Relaxed structures from a DFT study of an adlayer of Cp on Si/Ti-terminated C54-TiSi2(131) (axes a < b < c)

They can include metastable forms and reference structures, such as a clean host or a free molecule. Learned potentials proposed many of the starting structures, and made any amorphous part.

A slab (C5H5Si48Ti24), relaxed in rev-vdW-DF2 with the first 36 atoms held:
82
Lattice="11.2998 0 0 -0.3276 9.7828 0 0 0 27.5" pbc="T T F"
Ti 2.534 0.134 6.02
Si -0.004 1.211 6
Si 8.731 2.317 6.04
Ti 6.192 3.394 6.02
Si 3.653 4.472 6
Si 1.088 5.578 6.04
Ti 9.849 6.655 6.02
Si 7.311 7.733 6
Si 4.746 8.839 6.04
Si 6.667 0.95 6.575
Si 4.103 2.057 6.615
Ti 1.564 3.134 6.595
Si 10.325 4.211 6.575
Si 7.76 5.317 6.615
Ti 5.221 6.395 6.595
Si 2.682 7.472 6.575
Si 0.117 8.578 6.615
Ti 8.879 9.656 6.595
Si 4.083 0.167 8.302
Si 1.518 1.274 8.342
Ti 10.279 2.351 8.322
Si 7.74 3.428 8.302
Si 5.175 4.535 8.342
Ti 2.636 5.612 8.322
Si 0.098 6.689 8.302
Si 8.832 7.796 8.342
Ti 6.294 8.873 8.322
Si 8.189 1.013 8.918
Ti 5.651 2.09 8.898
Si 3.112 3.168 8.878
Si 0.547 4.274 8.918
Ti 9.308 5.351 8.898
Si 6.769 6.428 8.878
Si 4.204 7.535 8.918
Ti 1.666 8.612 8.898
Si 10.427 9.69 8.878
Si 0.525 2.388 10.642
Si 4.172 5.639 10.621
Si 7.834 8.906 10.626
Si 5.585 0.261 10.694
Ti 3.055 1.329 10.68
Si 9.262 3.522 10.682
Ti 6.704 4.59 10.678
Si 1.609 6.786 10.698
Ti 10.363 7.856 10.676
Ti 9.723 1.038 11.17
Si 7.227 2.143 11.167
Ti 2.091 4.307 11.229
Si 10.89 5.415 11.182
Ti 5.761 7.545 11.157
Si 3.224 8.667 11.207
Si 4.609 3.253 11.296
Si 8.276 6.516 11.264
Si 0.647 9.767 11.296
Ti 7.135 0.284 12.872
Si 4.678 1.272 12.942
Ti 10.792 3.556 12.894
Si 8.344 4.544 12.9
Ti 3.158 6.783 12.893
Si 0.692 7.833 12.938
Si 1.987 2.463 12.974
Si 5.632 5.74 12.957
Si 9.304 8.998 12.991
Si 11.187 1.082 13.387
Ti 6.221 3.257 13.433
Ti 9.861 6.529 13.436
Si 4.816 8.596 13.411
Si 8.752 2.106 13.505
Si 3.642 4.309 13.515
Si 1.083 5.404 13.53
Si 7.271 7.577 13.458
Ti 2.531 0.035 13.782
C 1.317 0.237 15.85
C 3.58 0.644 15.837
C 2.299 1.265 15.81
H 2.107 2.335 15.842
H 0.243 0.378 15.937
H 4.539 1.154 15.88
C 1.659 8.766 15.879
C 3.055 9.021 15.905
H 1.191 7.788 15.954
H 3.833 8.271 16.009

A slab (C5H5Si48Ti24), relaxed in rev-vdW-DF2 with the first 36 atoms held:
82
Lattice="11.2998 0 0 -0.3276 9.7828 0 0 0 27.5" pbc="T T F"
Ti 2.534 0.134 6.02
Si -0.004 1.211 6
Si 8.731 2.317 6.04
Ti 6.192 3.394 6.02
Si 3.653 4.472 6
Si 1.088 5.578 6.04
Ti 9.849 6.655 6.02
Si 7.311 7.733 6
Si 4.746 8.839 6.04
Si 6.667 0.95 6.575
Si 4.103 2.057 6.615
Ti 1.564 3.134 6.595
Si 10.325 4.211 6.575
Si 7.76 5.317 6.615
Ti 5.221 6.395 6.595
Si 2.682 7.472 6.575
Si 0.117 8.578 6.615
Ti 8.879 9.656 6.595
Si 4.083 0.167 8.302
Si 1.518 1.274 8.342
Ti 10.279 2.351 8.322
Si 7.74 3.428 8.302
Si 5.175 4.535 8.342
Ti 2.636 5.612 8.322
Si 0.098 6.689 8.302
Si 8.832 7.796 8.342
Ti 6.294 8.873 8.322
Si 8.189 1.013 8.918
Ti 5.651 2.09 8.898
Si 3.112 3.168 8.878
Si 0.547 4.274 8.918
Ti 9.308 5.351 8.898
Si 6.769 6.428 8.878
Si 4.204 7.535 8.918
Ti 1.666 8.612 8.898
Si 10.427 9.69 8.878
Si 0.515 2.378 10.622
Si 4.177 5.646 10.625
Si 7.84 8.91 10.643
Si 5.604 0.261 10.682
Ti 3.046 1.329 10.679
Si 9.254 3.526 10.698
Ti 6.706 4.595 10.674
Si 1.6 6.783 10.694
Ti 10.369 7.851 10.681
Ti 9.734 1.047 11.229
Si 7.233 2.154 11.181
Ti 2.104 4.285 11.154
Si 10.868 5.407 11.213
Ti 5.738 7.56 11.169
Si 3.241 8.665 11.167
Si 4.619 3.255 11.263
Si 8.29 6.506 11.293
Si 0.625 9.772 11.297
Ti 7.135 0.297 12.895
Si 4.685 1.28 12.899
Ti 10.801 3.524 12.896
Si 8.331 4.569 12.931
Ti 3.151 6.804 12.871
Si 0.691 7.786 12.944
Si 1.973 2.482 12.958
Si 5.648 5.74 12.993
Si 9.304 8.99 12.978
Ti 6.202 3.266 13.434
Si 1.169 5.322 13.421
Si 7.208 7.605 13.382
Ti 2.234 9.777 13.434
Si -0.011 1.051 13.512
Si 8.726 2.145 13.533
Si 3.619 4.314 13.453
Si 4.769 8.625 13.508
Ti 9.828 6.557 13.777
C 10.939 6.984 15.834
C 9.759 7.782 15.825
H 8.521 4.666 15.927
C 9.125 5.568 15.866
C 10.542 5.618 15.881
C 8.641 6.904 15.857
H 0.661 7.351 15.878
H 9.722 8.867 15.866
H -0.094 4.762 15.961
H 7.6 7.199 15.957

A slab (C5H5Si48Ti24), relaxed in rev-vdW-DF2 with the first 36 atoms held:
82
Lattice="11.2998 0 0 -0.3276 9.7828 0 0 0 27.5" pbc="T T F"
Ti 2.534 0.134 6.02
Si -0.004 1.211 6
Si 8.731 2.317 6.04
Ti 6.192 3.394 6.02
Si 3.653 4.472 6
Si 1.088 5.578 6.04
Ti 9.849 6.655 6.02
Si 7.311 7.733 6
Si 4.746 8.839 6.04
Si 6.667 0.95 6.575
Si 4.103 2.057 6.615
Ti 1.564 3.134 6.595
Si 10.325 4.211 6.575
Si 7.76 5.317 6.615
Ti 5.221 6.395 6.595
Si 2.682 7.472 6.575
Si 0.117 8.578 6.615
Ti 8.879 9.656 6.595
Si 4.083 0.167 8.302
Si 1.518 1.274 8.342
Ti 10.279 2.351 8.322
Si 7.74 3.428 8.302
Si 5.175 4.535 8.342
Ti 2.636 5.612 8.322
Si 0.098 6.689 8.302
Si 8.832 7.796 8.342
Ti 6.294 8.873 8.322
Si 8.189 1.013 8.918
Ti 5.651 2.09 8.898
Si 3.112 3.168 8.878
Si 0.547 4.274 8.918
Ti 9.308 5.351 8.898
Si 6.769 6.428 8.878
Si 4.204 7.535 8.918
Ti 1.666 8.612 8.898
Si 10.427 9.69 8.878
Si 0.525 2.388 10.642
Si 4.172 5.639 10.621
Si 7.834 8.907 10.626
Si 5.585 0.261 10.694
Ti 3.055 1.329 10.68
Si 9.262 3.522 10.682
Ti 6.704 4.59 10.679
Si 1.61 6.787 10.699
Ti 10.363 7.857 10.677
Ti 9.723 1.038 11.17
Si 7.227 2.144 11.166
Ti 2.092 4.308 11.228
Si 10.89 5.415 11.182
Ti 5.761 7.546 11.156
Si 3.224 8.667 11.208
Si 4.609 3.253 11.295
Si 8.276 6.517 11.264
Si 0.648 9.767 11.297
Ti 7.135 0.284 12.871
Si 4.679 1.272 12.94
Ti 10.792 3.556 12.894
Si 8.344 4.544 12.9
Ti 3.158 6.783 12.893
Si 0.693 7.833 12.94
Si 1.987 2.463 12.973
Si 5.631 5.741 12.957
Si 9.304 8.999 12.992
Si 11.186 1.083 13.388
Ti 6.221 3.258 13.433
Ti 9.862 6.529 13.435
Si 4.817 8.595 13.412
Si 8.752 2.106 13.505
Si 3.643 4.309 13.514
Si 1.084 5.404 13.53
Si 7.271 7.577 13.458
Ti 2.534 0.037 13.781
C 3.588 0.648 15.835
C 2.309 1.273 15.807
H 2.12 2.343 15.837
C 1.323 0.247 15.851
H 0.25 0.393 15.939
H 4.548 1.155 15.876
C 1.662 8.774 15.882
C 3.059 9.026 15.905
H 1.19 7.798 15.959
H 3.835 8.273 16.01

A slab (C5H5Si48Ti24), relaxed in rev-vdW-DF2 with the first 36 atoms held:
82
Lattice="11.2998 0 0 -0.3276 9.7828 0 0 0 27.5" pbc="T T F"
Ti 2.534 0.134 6.02
Si -0.004 1.211 6
Si 8.731 2.317 6.04
Ti 6.192 3.394 6.02
Si 3.653 4.472 6
Si 1.088 5.578 6.04
Ti 9.849 6.655 6.02
Si 7.311 7.733 6
Si 4.746 8.839 6.04
Si 6.667 0.95 6.575
Si 4.103 2.057 6.615
Ti 1.564 3.134 6.595
Si 10.325 4.211 6.575
Si 7.76 5.317 6.615
Ti 5.221 6.395 6.595
Si 2.682 7.472 6.575
Si 0.117 8.578 6.615
Ti 8.879 9.656 6.595
Si 4.083 0.167 8.302
Si 1.518 1.274 8.342
Ti 10.279 2.351 8.322
Si 7.74 3.428 8.302
Si 5.175 4.535 8.342
Ti 2.636 5.612 8.322
Si 0.098 6.689 8.302
Si 8.832 7.796 8.342
Ti 6.294 8.873 8.322
Si 8.189 1.013 8.918
Ti 5.651 2.09 8.898
Si 3.112 3.168 8.878
Si 0.547 4.274 8.918
Ti 9.308 5.351 8.898
Si 6.769 6.428 8.878
Si 4.204 7.535 8.918
Ti 1.666 8.612 8.898
Si 10.427 9.69 8.878
Si 0.525 2.388 10.643
Si 4.173 5.638 10.622
Si 7.835 8.906 10.625
Si 5.585 0.261 10.695
Ti 3.054 1.329 10.681
Si 9.262 3.522 10.682
Ti 6.704 4.589 10.678
Si 1.612 6.786 10.698
Ti 10.363 7.856 10.674
Ti 9.723 1.038 11.169
Si 7.226 2.143 11.167
Ti 2.092 4.308 11.229
Si 10.89 5.414 11.181
Ti 5.762 7.545 11.155
Si 3.225 8.668 11.212
Si 4.61 3.25 11.297
Si 8.276 6.516 11.263
Si 0.647 9.767 11.294
Ti 7.136 0.283 12.872
Si 4.676 1.266 12.946
Ti 10.793 3.558 12.895
Si 8.343 4.541 12.899
Ti 3.159 6.784 12.895
Si 0.69 7.831 12.932
Si 1.989 2.468 12.978
Si 5.631 5.742 12.958
Si 9.306 9 12.993
Si 11.193 1.083 13.383
Ti 6.219 3.255 13.434
Ti 9.86 6.528 13.434
Si 4.825 8.585 13.419
Si 8.755 2.103 13.507
Si 3.646 4.312 13.513
Si 1.084 5.406 13.533
Si 7.276 7.576 13.454
Ti 2.515 0.035 13.779
C 3.622 0.474 15.836
C 2.434 1.26 15.826
C 1.325 0.371 15.858
H 4.64 0.851 15.881
H 2.387 2.345 15.867
H 0.9 7.915 15.93
C 1.495 8.822 15.868
C 2.912 8.887 15.884
H 0.281 0.655 15.958
H 3.585 8.039 15.965

A slab (C10H10Si48Ti24), relaxed in rev-vdW-DF2 with the first 36 atoms held:
92
Lattice="11.2998 0 0 -0.3276 9.7828 0 0 0 27.5" pbc="T T F"
Ti 2.534 0.134 6.02
Si -0.004 1.211 6
Si 8.731 2.317 6.04
Ti 6.192 3.394 6.02
Si 3.653 4.472 6
Si 1.088 5.578 6.04
Ti 9.849 6.655 6.02
Si 7.311 7.733 6
Si 4.746 8.839 6.04
Si 6.667 0.95 6.575
Si 4.103 2.057 6.615
Ti 1.564 3.134 6.595
Si 10.325 4.211 6.575
Si 7.76 5.317 6.615
Ti 5.221 6.395 6.595
Si 2.682 7.472 6.575
Si 0.117 8.578 6.615
Ti 8.879 9.656 6.595
Si 4.083 0.167 8.302
Si 1.518 1.274 8.342
Ti 10.279 2.351 8.322
Si 7.74 3.428 8.302
Si 5.175 4.535 8.342
Ti 2.636 5.612 8.322
Si 0.098 6.689 8.302
Si 8.832 7.796 8.342
Ti 6.294 8.873 8.322
Si 8.189 1.013 8.918
Ti 5.651 2.09 8.898
Si 3.112 3.168 8.878
Si 0.547 4.274 8.918
Ti 9.308 5.351 8.898
Si 6.769 6.428 8.878
Si 4.204 7.535 8.918
Ti 1.666 8.612 8.898
Si 10.427 9.69 8.878
Si 0.527 2.367 10.636
Si 4.173 5.638 10.622
Si 7.847 8.904 10.639
Si 5.59 0.258 10.683
Ti 3.056 1.324 10.673
Si 9.262 3.521 10.688
Ti 6.703 4.594 10.664
Si 1.586 6.793 10.723
Ti 10.375 7.863 10.693
Ti 5.756 7.542 11.116
Ti 9.728 1.039 11.195
Si 7.231 2.152 11.159
Ti 2.102 4.29 11.168
Si 10.87 5.42 11.223
Si 3.222 8.659 11.196
Si 4.611 3.251 11.266
Si 8.297 6.502 11.271
Si 0.653 9.758 11.353
Ti 7.134 0.292 12.862
Si 4.693 1.269 12.887
Ti 10.797 3.533 12.894
Si 8.323 4.553 12.88
Ti 3.157 6.781 12.881
Si 1.962 2.465 12.958
Si 5.638 5.755 12.992
Si 0.693 7.815 13.016
Si 9.308 8.992 13.011
Si 7.213 7.6 13.347
Ti 6.206 3.26 13.409
Si 1.162 5.33 13.45
Si 4.831 8.567 13.396
Si 11.16 1.086 13.467
Si 8.724 2.134 13.519
Si 3.624 4.304 13.468
Ti 2.611 0.045 13.814
Ti 9.784 6.522 13.774
C 2.054 1.182 15.846
C 3.472 1.167 15.808
H 4.11 2.044 15.759
H 8.254 4.555 15.757
C 8.905 5.426 15.768
C 10.319 5.4 15.838
C 8.488 6.782 15.825
H 1.426 2.069 15.855
H 10.937 4.507 15.882
C 10.784 6.743 15.902
H 7.459 7.124 15.903
C 9.646 7.599 15.897
H 4.601 9.266 15.94
C 3.569 9.604 15.896
H 0.519 7.042 16.012
H 9.636 8.681 15.996
C 2.418 8.776 15.97
H 0.243 9.313 16.044
C 1.276 9.62 15.954
H 2.436 7.692 16.06

A slab (C10H10Si48Ti24), relaxed in rev-vdW-DF2 with the first 36 atoms held:
92
Lattice="11.2998 0 0 -0.3276 9.7828 0 0 0 27.5" pbc="T T F"
Ti 2.534 0.134 6.02
Si -0.004 1.211 6
Si 8.731 2.317 6.04
Ti 6.192 3.394 6.02
Si 3.653 4.472 6
Si 1.088 5.578 6.04
Ti 9.849 6.655 6.02
Si 7.311 7.733 6
Si 4.746 8.839 6.04
Si 6.667 0.95 6.575
Si 4.103 2.057 6.615
Ti 1.564 3.134 6.595
Si 10.325 4.211 6.575
Si 7.76 5.317 6.615
Ti 5.221 6.395 6.595
Si 2.682 7.472 6.575
Si 0.117 8.578 6.615
Ti 8.879 9.656 6.595
Si 4.083 0.167 8.302
Si 1.518 1.274 8.342
Ti 10.279 2.351 8.322
Si 7.74 3.428 8.302
Si 5.175 4.535 8.342
Ti 2.636 5.612 8.322
Si 0.098 6.689 8.302
Si 8.832 7.796 8.342
Ti 6.294 8.873 8.322
Si 8.189 1.013 8.918
Ti 5.651 2.09 8.898
Si 3.112 3.168 8.878
Si 0.547 4.274 8.918
Ti 9.308 5.351 8.898
Si 6.769 6.428 8.878
Si 4.204 7.535 8.918
Ti 1.666 8.612 8.898
Si 10.427 9.69 8.878
Si 0.527 2.367 10.636
Si 4.173 5.638 10.622
Si 7.848 8.904 10.639
Si 5.59 0.258 10.683
Ti 3.056 1.324 10.673
Si 9.262 3.521 10.689
Ti 6.704 4.594 10.664
Si 1.587 6.793 10.723
Ti 10.375 7.863 10.693
Ti 5.756 7.542 11.116
Ti 9.728 1.039 11.195
Si 7.231 2.152 11.159
Ti 2.102 4.29 11.168
Si 10.87 5.42 11.223
Si 3.222 8.659 11.196
Si 4.611 3.252 11.266
Si 8.297 6.502 11.271
Si 0.653 9.758 11.353
Ti 7.134 0.292 12.862
Si 4.694 1.269 12.887
Ti 10.797 3.533 12.894
Si 8.324 4.554 12.881
Ti 3.157 6.781 12.881
Si 1.962 2.465 12.957
Si 5.638 5.755 12.992
Si 0.693 7.816 13.017
Si 9.308 8.992 13.01
Si 7.213 7.6 13.347
Ti 6.207 3.26 13.409
Si 1.161 5.331 13.449
Si 4.83 8.568 13.396
Si 11.159 1.085 13.467
Si 8.724 2.134 13.519
Si 3.624 4.304 13.469
Ti 2.611 0.045 13.814
Ti 9.785 6.523 13.775
C 2.067 1.195 15.842
C 3.485 1.161 15.806
H 4.134 2.031 15.756
H 1.45 2.089 15.848
H 8.28 4.54 15.762
C 8.918 5.42 15.77
C 10.332 5.413 15.843
C 8.484 6.771 15.824
H 10.962 4.528 15.891
C 10.78 6.761 15.904
H 7.451 7.099 15.9
C 9.631 7.603 15.896
H 4.592 9.243 15.946
C 3.565 9.594 15.899
H 0.51 7.074 16.015
H 9.609 8.685 15.993
C 2.404 8.781 15.973
H 0.235 9.344 16.044
C 1.272 9.639 15.954
H 2.41 7.697 16.067

A slab (C10H10Si48Ti24), relaxed in rev-vdW-DF2 with the first 36 atoms held:
92
Lattice="11.2998 0 0 -0.3276 9.7828 0 0 0 27.5" pbc="T T F"
Ti 2.534 0.134 6.02
Si -0.004 1.211 6
Si 8.731 2.317 6.04
Ti 6.192 3.394 6.02
Si 3.653 4.472 6
Si 1.088 5.578 6.04
Ti 9.849 6.655 6.02
Si 7.311 7.733 6
Si 4.746 8.839 6.04
Si 6.667 0.95 6.575
Si 4.103 2.057 6.615
Ti 1.564 3.134 6.595
Si 10.325 4.211 6.575
Si 7.76 5.317 6.615
Ti 5.221 6.395 6.595
Si 2.682 7.472 6.575
Si 0.117 8.578 6.615
Ti 8.879 9.656 6.595
Si 4.083 0.167 8.302
Si 1.518 1.274 8.342
Ti 10.279 2.351 8.322
Si 7.74 3.428 8.302
Si 5.175 4.535 8.342
Ti 2.636 5.612 8.322
Si 0.098 6.689 8.302
Si 8.832 7.796 8.342
Ti 6.294 8.873 8.322
Si 8.189 1.013 8.918
Ti 5.651 2.09 8.898
Si 3.112 3.168 8.878
Si 0.547 4.274 8.918
Ti 9.308 5.351 8.898
Si 6.769 6.428 8.878
Si 4.204 7.535 8.918
Ti 1.666 8.612 8.898
Si 10.427 9.69 8.878
Si 0.526 2.368 10.645
Si 4.179 5.639 10.619
Si 7.844 8.902 10.64
Si 5.584 0.261 10.684
Ti 3.053 1.327 10.671
Si 9.268 3.519 10.688
Ti 6.706 4.595 10.663
Si 1.587 6.791 10.72
Ti 10.373 7.859 10.693
Ti 5.752 7.545 11.125
Ti 9.725 1.034 11.197
Si 7.231 2.15 11.158
Ti 2.11 4.291 11.156
Si 10.87 5.415 11.228
Si 3.218 8.663 11.195
Si 4.616 3.251 11.26
Si 8.293 6.507 11.28
Si 0.652 9.751 11.346
Ti 7.128 0.29 12.86
Si 4.682 1.272 12.893
Ti 10.791 3.538 12.918
Si 8.32 4.554 12.861
Ti 3.163 6.779 12.872
Si 1.965 2.487 12.954
Si 5.646 5.755 12.992
Si 0.694 7.804 13.012
Si 9.3 8.983 13.024
Si 11.185 1.073 13.437
Ti 6.205 3.259 13.407
Si 1.185 5.309 13.446
Si 7.2 7.608 13.368
Si 4.81 8.59 13.402
Si 8.719 2.122 13.52
Si 3.639 4.305 13.463
Ti 2.564 0.068 13.811
Ti 9.811 6.497 13.767
H 4.662 1.403 15.74
H 2.195 2.504 15.747
H 10.276 4.07 15.686
H 7.757 5.059 15.668
C 9.997 5.124 15.734
C 8.675 5.636 15.735
C 3.72 0.862 15.771
C 2.42 1.44 15.77
C 1.477 0.389 15.928
C 10.888 6.22 15.891
C 8.75 7.045 15.887
C 3.248 9.243 15.936
H 0.668 6.131 15.976
C 10.118 7.408 15.975
H 7.908 7.726 15.981
H 4.054 8.525 16.046
C 1.863 8.945 16.004
H 0.406 0.522 16.051
H 10.489 8.415 16.123
H 1.444 7.961 16.169

A slab (C15H15Si48Ti24), relaxed in rev-vdW-DF2 with the first 36 atoms held:
102
Lattice="11.2998 0 0 -0.3276 9.7828 0 0 0 27.5" pbc="T T F"
Ti 2.534 0.134 6.02
Si -0.004 1.211 6
Si 8.731 2.317 6.04
Ti 6.192 3.394 6.02
Si 3.653 4.472 6
Si 1.088 5.578 6.04
Ti 9.849 6.655 6.02
Si 7.311 7.733 6
Si 4.746 8.839 6.04
Si 6.667 0.95 6.575
Si 4.103 2.057 6.615
Ti 1.564 3.134 6.595
Si 10.325 4.211 6.575
Si 7.76 5.317 6.615
Ti 5.221 6.395 6.595
Si 2.682 7.472 6.575
Si 0.117 8.578 6.615
Ti 8.879 9.656 6.595
Si 4.083 0.167 8.302
Si 1.518 1.274 8.342
Ti 10.279 2.351 8.322
Si 7.74 3.428 8.302
Si 5.175 4.535 8.342
Ti 2.636 5.612 8.322
Si 0.098 6.689 8.302
Si 8.832 7.796 8.342
Ti 6.294 8.873 8.322
Si 8.189 1.013 8.918
Ti 5.651 2.09 8.898
Si 3.112 3.168 8.878
Si 0.547 4.274 8.918
Ti 9.308 5.351 8.898
Si 6.769 6.428 8.878
Si 4.204 7.535 8.918
Ti 1.666 8.612 8.898
Si 10.427 9.69 8.878
Ti 3.065 1.298 10.638
Si 0.517 2.374 10.607
Si 4.163 5.619 10.618
Si 7.846 8.908 10.63
Si 5.591 0.255 10.687
Si 9.235 3.516 10.69
Ti 6.701 4.601 10.659
Si 1.578 6.779 10.722
Ti 10.372 7.87 10.677
Ti 5.752 7.541 11.11
Ti 9.722 1.045 11.213
Si 7.223 2.15 11.171
Si 10.846 5.404 11.176
Si 3.213 8.645 11.177
Si 4.635 3.2 11.276
Ti 2.089 4.263 11.315
Si 8.294 6.51 11.272
Si 0.637 9.781 11.307
Ti 7.155 0.287 12.856
Si 4.686 1.285 12.928
Si 1.941 2.283 12.902
Ti 10.804 3.509 12.865
Si 8.317 4.558 12.872
Ti 3.147 6.823 12.885
Si 5.684 5.777 12.982
Si 0.624 7.912 12.998
Si 9.332 8.982 13.017
Si 0.951 5.519 13.342
Si 4.853 8.609 13.339
Si 3.747 4.347 13.379
Si 7.214 7.614 13.366
Si 11.086 1.101 13.547
Si 8.691 2.163 13.516
Ti 6.192 3.289 13.5
Ti 9.775 6.513 13.817
Ti 2.331 9.733 13.822
H 3.236 3.004 15.39
C 3.941 3.833 15.383
H 8.39 4.372 15.654
C 8.941 5.303 15.733
H 5.863 2.629 15.752
C 5.355 3.605 15.752
C 8.392 6.616 15.8
H 7.334 6.857 15.821
H 2.077 7.363 15.761
C 2.216 8.435 15.82
C 2.175 0.915 15.949
C 10.341 5.408 15.9
C 3.473 9.079 15.906
H 0.134 9.282 15.877
C 1.205 9.436 15.873
C 3.581 0.686 15.965
H 11.036 4.574 15.962
C 3.581 5.086 16.021
H 2.572 5.492 15.994
C 10.665 6.782 16.029
C 9.461 7.534 15.964
H 4.441 8.588 15.952
H 4.357 1.426 16.095
H 1.664 1.869 16.054
H 9.355 8.61 16.083
H 0.342 7.173 16.256
C 5.763 4.693 16.523
C 4.693 5.617 16.654
H 6.736 4.803 16.995
H 4.738 6.562 17.193

A slab (C15H15Si48Ti24), relaxed in rev-vdW-DF2 with the first 36 atoms held:
102
Lattice="11.2998 0 0 -0.3276 9.7828 0 0 0 27.5" pbc="T T F"
Ti 2.534 0.134 6.02
Si -0.004 1.211 6
Si 8.731 2.317 6.04
Ti 6.192 3.394 6.02
Si 3.653 4.472 6
Si 1.088 5.578 6.04
Ti 9.849 6.655 6.02
Si 7.311 7.733 6
Si 4.746 8.839 6.04
Si 6.667 0.95 6.575
Si 4.103 2.057 6.615
Ti 1.564 3.134 6.595
Si 10.325 4.211 6.575
Si 7.76 5.317 6.615
Ti 5.221 6.395 6.595
Si 2.682 7.472 6.575
Si 0.117 8.578 6.615
Ti 8.879 9.656 6.595
Si 4.083 0.167 8.302
Si 1.518 1.274 8.342
Ti 10.279 2.351 8.322
Si 7.74 3.428 8.302
Si 5.175 4.535 8.342
Ti 2.636 5.612 8.322
Si 0.098 6.689 8.302
Si 8.832 7.796 8.342
Ti 6.294 8.873 8.322
Si 8.189 1.013 8.918
Ti 5.651 2.09 8.898
Si 3.112 3.168 8.878
Si 0.547 4.274 8.918
Ti 9.308 5.351 8.898
Si 6.769 6.428 8.878
Si 4.204 7.535 8.918
Ti 1.666 8.612 8.898
Si 10.427 9.69 8.878
Si 0.536 2.378 10.635
Si 4.178 5.63 10.611
Si 5.583 0.253 10.704
Ti 3.056 1.333 10.663
Si 9.26 3.508 10.685
Ti 6.711 4.589 10.666
Si 1.579 6.793 10.715
Ti 10.365 7.864 10.69
Si 7.824 8.914 10.673
Ti 9.747 1.028 11.134
Ti 5.739 7.527 11.13
Si 7.206 2.122 11.168
Ti 2.108 4.299 11.162
Si 10.865 5.426 11.21
Si 3.213 8.661 11.185
Si 4.627 3.255 11.282
Si 8.276 6.521 11.28
Si 0.658 9.753 11.325
Si 8.311 4.583 12.837
Si 4.61 1.31 12.86
Ti 10.815 3.567 12.89
Ti 3.161 6.759 12.852
Ti 7.097 0.359 13.018
Si 1.978 2.496 12.96
Si 5.642 5.714 13.023
Si 0.689 7.803 12.994
Si 9.316 9.006 12.998
Si 8.823 2.171 13.341
Si 7.173 7.619 13.343
Si 11.193 1.099 13.382
Si 4.748 8.591 13.365
Si 3.6 4.317 13.494
Si 1.174 5.335 13.463
Ti 6.262 3.174 13.579
Ti 2.517 0.069 13.8
Ti 9.801 6.53 13.752
H 5.974 0.38 15.251
C 6.733 1.145 15.422
H 7.662 5.187 15.489
H 10.128 4.055 15.591
C 8.604 5.697 15.638
C 9.899 5.119 15.672
C 1.277 0.262 15.85
C 2.153 1.375 15.784
H 1.86 2.422 15.771
C 6.458 2.517 15.818
H 8.197 9.654 15.839
H 0.195 0.328 15.904
C 8.023 0.827 15.946
C 3.481 0.882 15.852
H 4.368 1.49 15.923
H 5.468 2.997 15.854
C 10.829 6.166 15.907
C 8.734 7.086 15.86
C 1.739 8.862 15.928
H 0.6 6.028 16.031
C 10.109 7.383 16.016
H 1.381 7.847 16.029
H 7.903 7.777 15.964
C 3.101 9.254 15.959
H 3.946 8.584 16.088
H 10.518 8.355 16.253
C 8.521 1.936 16.641
C 7.553 2.953 16.598
H 9.488 1.997 17.139
H 7.617 3.904 17.117

A slab (C15H15Si48Ti24), relaxed in rev-vdW-DF2 with the first 36 atoms held:
102
Lattice="11.2998 0 0 -0.3276 9.7828 0 0 0 27.5" pbc="T T F"
Ti 2.534 0.134 6.02
Si -0.004 1.211 6
Si 8.731 2.317 6.04
Ti 6.192 3.394 6.02
Si 3.653 4.472 6
Si 1.088 5.578 6.04
Ti 9.849 6.655 6.02
Si 7.311 7.733 6
Si 4.746 8.839 6.04
Si 6.667 0.95 6.575
Si 4.103 2.057 6.615
Ti 1.564 3.134 6.595
Si 10.325 4.211 6.575
Si 7.76 5.317 6.615
Ti 5.221 6.395 6.595
Si 2.682 7.472 6.575
Si 0.117 8.578 6.615
Ti 8.879 9.656 6.595
Si 4.083 0.167 8.302
Si 1.518 1.274 8.342
Ti 10.279 2.351 8.322
Si 7.74 3.428 8.302
Si 5.175 4.535 8.342
Ti 2.636 5.612 8.322
Si 0.098 6.689 8.302
Si 8.832 7.796 8.342
Ti 6.294 8.873 8.322
Si 8.189 1.013 8.918
Ti 5.651 2.09 8.898
Si 3.112 3.168 8.878
Si 0.547 4.274 8.918
Ti 9.308 5.351 8.898
Si 6.769 6.428 8.878
Si 4.204 7.535 8.918
Ti 1.666 8.612 8.898
Si 10.427 9.69 8.878
Si 0.536 2.378 10.636
Si 4.179 5.63 10.611
Si 5.584 0.252 10.704
Ti 3.055 1.333 10.662
Si 9.26 3.507 10.683
Ti 6.711 4.587 10.664
Si 1.579 6.792 10.715
Ti 10.365 7.863 10.69
Si 7.823 8.912 10.672
Ti 9.746 1.026 11.134
Ti 5.739 7.526 11.133
Si 7.207 2.121 11.172
Ti 2.109 4.298 11.159
Si 10.864 5.425 11.208
Si 3.214 8.662 11.188
Si 4.627 3.254 11.282
Si 8.275 6.521 11.281
Si 0.658 9.752 11.325
Si 8.308 4.579 12.832
Si 4.607 1.308 12.857
Ti 10.812 3.569 12.891
Ti 3.163 6.758 12.852
Ti 7.098 0.357 13.024
Si 1.976 2.498 12.956
Si 5.643 5.707 13.023
Si 0.69 7.803 12.995
Si 9.316 9.001 12.997
Si 8.822 2.168 13.346
Si 7.172 7.615 13.346
Si 11.192 1.099 13.375
Si 4.745 8.591 13.372
Si 3.6 4.315 13.498
Si 1.178 5.333 13.455
Ti 6.262 3.167 13.584
Ti 9.805 6.522 13.749
Ti 2.511 0.076 13.802
H 5.877 0.412 15.275
C 6.678 1.133 15.421
H 7.692 5.127 15.482
H 10.177 4.034 15.567
C 8.626 5.651 15.63
C 9.932 5.094 15.654
C 1.258 0.25 15.846
C 2.102 1.388 15.778
H 1.779 2.425 15.756
C 6.489 2.515 15.833
H 8.081 9.545 15.773
H 0.175 0.285 15.89
C 7.967 0.745 15.893
C 3.443 0.936 15.855
H 4.309 1.575 15.918
H 5.524 3.039 15.912
C 10.844 6.154 15.899
C 8.734 7.039 15.868
C 1.753 8.874 15.935
H 0.618 6.034 16.019
C 10.104 7.357 16.024
H 7.889 7.709 15.986
H 1.423 7.85 16.041
C 3.104 9.306 15.969
H 3.967 8.661 16.105
H 10.499 8.332 16.272
C 8.548 1.822 16.578
C 7.632 2.886 16.578
H 9.534 1.83 17.04
H 7.767 3.828 17.1
